Relaxed surfaces of Li2Cu3Si (R-3m)

Miller indices refer to the conventional cell with roughly a = 5.0 Å, c = 11.3 Å. A slab's termination, or an adsorbate's site, needn't be the most stable one. Unless it was free, the lattice is the bulk crystal's, which may come from another functional.

A (0001) slab (9 Cu, 6 Li and 3 Si atoms), relaxed in RPBE with the first 9 atoms held:
18
Lattice="5.0343 0 0 -2.5172 4.3598 0 0 0 24.2203" pbc="T T F"
Cu -1.232 2.195 5.925
Cu 1.232 2.195 5.925
Cu 0 4.329 5.925
Li 0 0 7.211
Si 2.517 1.453 7.791
Li 0 2.907 8.225
Cu 1.259 0.727 9.667
Cu 3.776 0.727 9.667
Cu 2.517 2.907 9.667
Li 0 2.907 11.139
Si 0 0 11.569
Li 2.517 1.453 12.037
Cu 0 1.442 13.513
Cu -1.268 3.639 13.513
Cu 1.268 3.639 13.513
Li 2.517 1.453 14.944
Si 0 2.907 15.372
Li 0 0 15.839

A (0001) slab with H added as an adsorbate (27 Cu, 1 H, 18 Li and 9 Si atoms), relaxed in RPBE with the first 27 atoms held:
55
Lattice="0 8.7197 0 -7.5515 4.3598 0 0 0 24.2203" pbc="T T F"
Li 0 0 5.865
Li -2.517 4.36 5.865
Li -5.034 8.72 5.865
Si -5.034 2.907 6.333
Si 0 2.907 6.333
Si -2.517 7.266 6.333
Li -2.517 1.453 6.761
Li -5.034 5.813 6.761
Li 0 5.813 6.761
Cu 0 1.443 8.194
Cu -6.302 3.638 8.194
Cu -3.767 3.638 8.194
Cu -1.267 3.638 8.194
Cu -2.517 5.803 8.194
Cu -6.284 7.998 8.194
Cu -3.785 7.998 8.194
Cu -1.25 7.998 8.194
Cu -5.034 10.163 8.194
Li -2.517 1.453 9.667
Li -5.034 5.813 9.667
Li 0 5.813 9.667
Si 0 0 10.13
Si -2.517 4.36 10.13
Si -5.034 8.72 10.13
Li -5.034 2.907 10.594
Li 0 2.907 10.594
Li -2.517 7.266 10.594
Cu -1.259 0.727 12.037
Cu -2.517 2.906 12.037
Cu -3.776 9.446 12.037
Cu -6.304 5.086 12.051
Cu -3.77 5.077 12.051
Cu -1.265 5.077 12.051
Cu -5.029 7.276 12.051
Cu -0.005 7.276 12.051
Cu -6.282 9.446 12.051
Li -4.982 2.877 13.54
Li -0.052 2.877 13.54
Li -2.517 7.326 13.54
Si -2.517 1.453 13.926
Si -5.034 5.813 13.915
Si 0 5.813 13.915
Li -0.024 0.014 14.506
Li -2.517 4.332 14.506
Li -5.01 8.734 14.506
Cu -5.018 4.319 15.769
Cu -0.016 4.319 15.769
Cu -6.336 6.546 15.769
Cu -3.749 6.574 15.769
Cu -1.286 6.574 15.769
Cu -6.25 10.906 15.769
Cu -3.774 2.179 15.967
Cu -1.261 2.179 15.967
Cu -2.517 8.722 15.967
H -2.517 1.453 16.995

A (0001) slab with H added as an adsorbate (27 Cu, 1 H, 18 Li and 9 Si atoms), relaxed in RPBE with the first 27 atoms held:
55
Lattice="0 8.7197 0 -7.5515 4.3598 0 0 0 24.2203" pbc="T T F"
Li 0 0 5.865
Li -2.517 4.36 5.865
Li -5.034 8.72 5.865
Si -5.034 2.907 6.333
Si 0 2.907 6.333
Si -2.517 7.266 6.333
Li -2.517 1.453 6.761
Li -5.034 5.813 6.761
Li 0 5.813 6.761
Cu 0 1.443 8.194
Cu -6.302 3.638 8.194
Cu -3.767 3.638 8.194
Cu -1.267 3.638 8.194
Cu -2.517 5.803 8.194
Cu -6.284 7.998 8.194
Cu -3.785 7.998 8.194
Cu -1.25 7.998 8.194
Cu -5.034 10.163 8.194
Li -2.517 1.453 9.667
Li -5.034 5.813 9.667
Li 0 5.813 9.667
Si 0 0 10.13
Si -2.517 4.36 10.13
Si -5.034 8.72 10.13
Li -5.034 2.907 10.594
Li 0 2.907 10.594
Li -2.517 7.266 10.594
Cu -2.51 2.913 12.042
Cu -6.302 5.089 12.042
Cu -3.767 5.089 12.042
Cu -0.007 7.273 12.042
Cu -6.291 9.437 12.042
Cu -3.778 9.437 12.042
Cu -1.254 0.724 12.065
Cu -1.264 5.084 12.065
Cu -5.034 7.272 12.065
Li -5.034 2.907 13.437
Li 0 2.907 13.507
Li -2.517 7.266 13.507
Si -2.536 1.464 13.939
Si -5.034 5.791 13.939
Si -7.533 10.184 13.939
Li -0.019 0.011 14.503
Li -2.498 4.371 14.503
Li -5.034 8.698 14.503
Cu -3.781 2.183 15.822
Cu -1.226 2.188 15.811
Cu -0.01 4.327 15.811
Cu -5.034 4.354 15.822
Cu -1.291 6.548 15.811
Cu -6.316 6.564 15.811
Cu -3.752 6.564 15.811
Cu -2.508 8.687 15.811
Cu -6.288 10.902 15.822
H -5.034 2.907 16.771

A (0001) slab with H added as an adsorbate (27 Cu, 1 H, 18 Li and 9 Si atoms), relaxed in RPBE with the first 27 atoms held:
55
Lattice="0 8.7197 0 -7.5515 4.3598 0 0 0 24.2203" pbc="T T F"
Cu -3.802 2.195 5.925
Cu -1.232 2.195 5.925
Cu -5.034 4.329 5.925
Cu 0 4.329 5.925
Cu -6.32 6.555 5.925
Cu -3.749 6.555 5.925
Cu -1.285 6.555 5.925
Cu -2.517 8.689 5.925
Cu -6.266 10.915 5.925
Li 0 0 7.211
Li -2.517 4.36 7.211
Li -5.034 8.72 7.211
Si -2.517 1.453 7.791
Si -5.034 5.813 7.791
Si 0 5.813 7.791
Li -5.034 2.907 8.225
Li 0 2.907 8.225
Li -2.517 7.266 8.225
Cu -1.259 0.727 9.667
Cu -2.517 2.907 9.667
Cu -6.293 5.086 9.667
Cu -3.776 5.086 9.667
Cu -1.259 5.086 9.667
Cu -5.034 7.266 9.667
Cu 0 7.266 9.667
Cu -6.293 9.446 9.667
Cu -3.776 9.446 9.667
Li -5.016 2.896 11.13
Li -0.003 2.907 11.137
Li -2.519 7.269 11.137
Si -7.54 4.353 11.581
Si -2.535 4.355 11.592
Si -5.039 8.738 11.592
Li -5.033 5.821 12.02
Li -0.006 5.808 12.02
Li -2.541 1.467 12.054
Cu -6.276 3.623 13.497
Cu -1.275 3.623 13.51
Cu -3.793 3.686 13.535
Cu -7.534 5.79 13.528
Cu -2.505 5.819 13.506
Cu -6.292 7.98 13.506
Cu -3.775 8.013 13.51
Cu -1.229 7.99 13.528
Cu -5.089 10.161 13.535
Li -5.005 5.848 14.907
Li -0.016 5.771 14.907
Li -2.514 1.451 15.011
Si -4.955 2.861 15.433
Si -7.55 7.258 15.388
Si -2.509 7.269 15.388
Li -0.006 0.003 15.858
Li -2.471 4.361 15.86
Li -5.012 8.679 15.86
H -5.894 3.403 16.565
